Relaxed structures from a DFT study of a free-standing (010) film of 6 cation layers cut from polar orthorhombic (Pca21) Hf0.5Zr0.5O2; polar axis c, Hf and Zr in alternate planes, bare

They can include metastable forms, forms that only their symmetry keeps from distorting, and reference structures, such as a clean host or a free molecule. Many lattices were held, and may come from another functional. Learned potentials proposed many of the starting structures, and made any amorphous part.

A film (6 Hf, 24 O and 6 Zr atoms), relaxed in r2SCAN+rVV10:
36
Lattice="5.0614 0 0 -0.0189 5.2481 0 0 0 28.2" pbc="T T F"
O 4.507 0.765 6.989
O 1.967 1.777 6.977
Zr 3.633 2.26 7.923
Hf 1.101 0.32 8.017
O 4.94 3.826 8.796
O 2.39 4.043 8.796
O 2.463 1.3 9.399
O 5.007 1.325 9.398
Hf 1.176 2.849 10.228
Zr 3.692 5.017 10.24
O 3.048 3.274 11.183
O 0.53 4.558 11.205
O 3.09 0.638 11.996
O 0.57 1.947 11.972
Hf 1.214 0.191 12.94
Zr 3.737 2.44 12.933
O 5.001 3.876 13.884
O 2.451 4.001 13.882
O 5.01 1.252 14.316
O 2.461 1.377 14.318
Hf 1.205 2.815 15.26
Zr 3.727 5.064 15.267
O 3.081 3.262 16.204
O 0.561 4.572 16.228
O 3.058 0.65 17.017
O 0.54 1.935 16.995
Hf 1.185 0.225 17.972
Zr 3.701 2.393 17.96
O 2.453 3.925 18.801
O 4.997 3.949 18.802
O 4.949 1.203 19.404
O 2.4 1.419 19.404
Hf 1.092 2.945 20.183
Zr 3.624 4.885 20.277
O 4.499 3.39 21.211
O 1.958 4.401 21.223

A film (6 Hf, 24 O and 6 Zr atoms), relaxed in r2SCAN+rVV10:
36
Lattice="5.0614 0 0 -0.0189 5.2481 0 0 0 28.3" pbc="T T F"
O 4.529 0.74 7.027
O 1.989 1.753 7.014
Zr 3.655 2.236 7.959
Hf 1.123 0.296 8.054
O 4.962 3.803 8.833
O 2.413 4.02 8.832
O 2.485 1.277 9.436
O 5.029 1.302 9.434
Hf 1.198 2.827 10.264
Zr 3.714 4.995 10.276
O 3.071 3.252 11.219
O 0.553 4.536 11.241
O 3.113 0.616 12.032
O 0.593 1.925 12.008
Hf 1.237 0.169 12.976
Zr 3.76 2.417 12.968
O 5.025 3.853 13.919
O 2.476 3.981 13.918
O 5.033 1.229 14.351
O 2.484 1.358 14.351
Hf 1.227 2.795 15.293
Zr 3.749 5.042 15.303
O 3.1 3.243 16.242
O 0.58 4.549 16.267
O 3.067 0.627 17.044
O 0.549 1.918 17.024
Hf 1.197 0.21 18.01
Zr 3.72 2.373 17.998
O 2.383 3.906 18.831
O 4.927 3.937 18.841
O 2.486 1.29 19.443
O 5.036 1.305 19.457
Hf 1.234 2.923 20.224
Zr 3.761 4.878 20.322
O 2.841 3.417 21.275
O 0.319 4.344 21.286
